Relaxed structures: Im-3m Nb(100) on Fm-3m Pd(111)

3 cells of Nb(100) on 5 of Pd(111), with [01-1] along [1-21]; the film is strained by +2.5% and −1.4% in the plane and −0.5% along its normal. The learned potential PET-MAD placed the film on the substrate, for up to three pairs of terminations. DFT then relaxed up to 6 Å on each side of the interface, with the rest of the substrate held and the rest of the film rigid, and the same atoms of each slab alone.

The interface (Nb21Pd30), relaxed in r2SCAN+rVV10:
51
Lattice="0 4.7731 0 -6.8894 -2.3866 0 0 0 38.4" pbc="T T F"
Pd -5.509 -1.591 7.692
Pd -6.887 0.795 7.692
Pd -4.131 0.795 7.692
Pd -1.375 0.795 7.692
Pd -2.753 3.182 7.692
Pd -6.888 -0.799 9.947
Pd -4.133 -0.799 9.947
Pd -5.511 1.588 9.947
Pd -2.755 1.588 9.947
Pd -1.377 3.974 9.947
Pd -5.512 0 12.175
Pd -2.756 0 12.175
Pd 0 0 12.175
Pd -4.134 2.387 12.175
Pd -1.378 2.387 12.175
Pd -5.531 -1.612 14.415
Pd -4.159 0.782 14.401
Pd -1.397 0.78 14.402
Pd -2.776 3.175 14.399
Pd -0.024 3.161 14.418
Pd -2.802 1.592 16.624
Pd -4.172 -0.785 16.65
Pd -5.568 1.565 16.666
Pd -0.04 1.558 16.662
Pd -1.428 3.984 16.662
Pd -4.146 2.409 18.892
Pd -1.45 2.384 18.889
Pd -5.58 -0.121 18.971
Pd -2.809 0.082 18.992
Pd -0.025 4.638 19.011
Nb -5.032 1.297 21.039
Nb -0.389 1.361 21.041
Nb -2.735 3.404 21.044
Nb -5.001 -1.173 22.676
Nb -2.707 1.16 22.655
Nb -0.417 3.611 22.664
Nb -4.992 1.182 24.278
Nb -0.406 1.183 24.269
Nb -2.693 3.558 24.27
Nb -4.987 -1.218 25.909
Nb -2.69 1.169 25.909
Nb -0.394 3.556 25.909
Nb -4.985 1.17 27.565
Nb -0.393 1.17 27.565
Nb -2.689 3.557 27.565
Nb -4.989 -1.219 29.221
Nb -2.692 1.167 29.221
Nb -0.396 3.554 29.221
Nb -4.992 1.163 30.675
Nb -0.399 1.163 30.675
Nb -2.695 3.55 30.675

The strained slab of Im-3m Nb(100) alone (Nb21), relaxed in r2SCAN+rVV10:
21
Lattice="0 4.7731 0 -6.8894 -2.3866 0 0 0 23.04" pbc="T T F"
Nb -4.985 1.177 6.81
Nb -0.392 1.177 6.81
Nb -2.688 3.563 6.81
Nb -4.985 -1.209 8.241
Nb -2.688 1.178 8.242
Nb -0.392 3.564 8.242
Nb -4.984 1.179 9.874
Nb -0.391 1.179 9.874
Nb -2.688 3.565 9.874
Nb -4.981 -1.206 11.517
Nb -2.685 1.18 11.517
Nb -0.389 3.567 11.517
Nb -4.98 1.181 13.173
Nb -0.387 1.181 13.173
Nb -2.684 3.568 13.173
Nb -4.984 -1.208 14.828
Nb -2.687 1.179 14.828
Nb -0.391 3.565 14.828
Nb -4.987 1.174 16.283
Nb -0.394 1.174 16.283
Nb -2.69 3.561 16.283
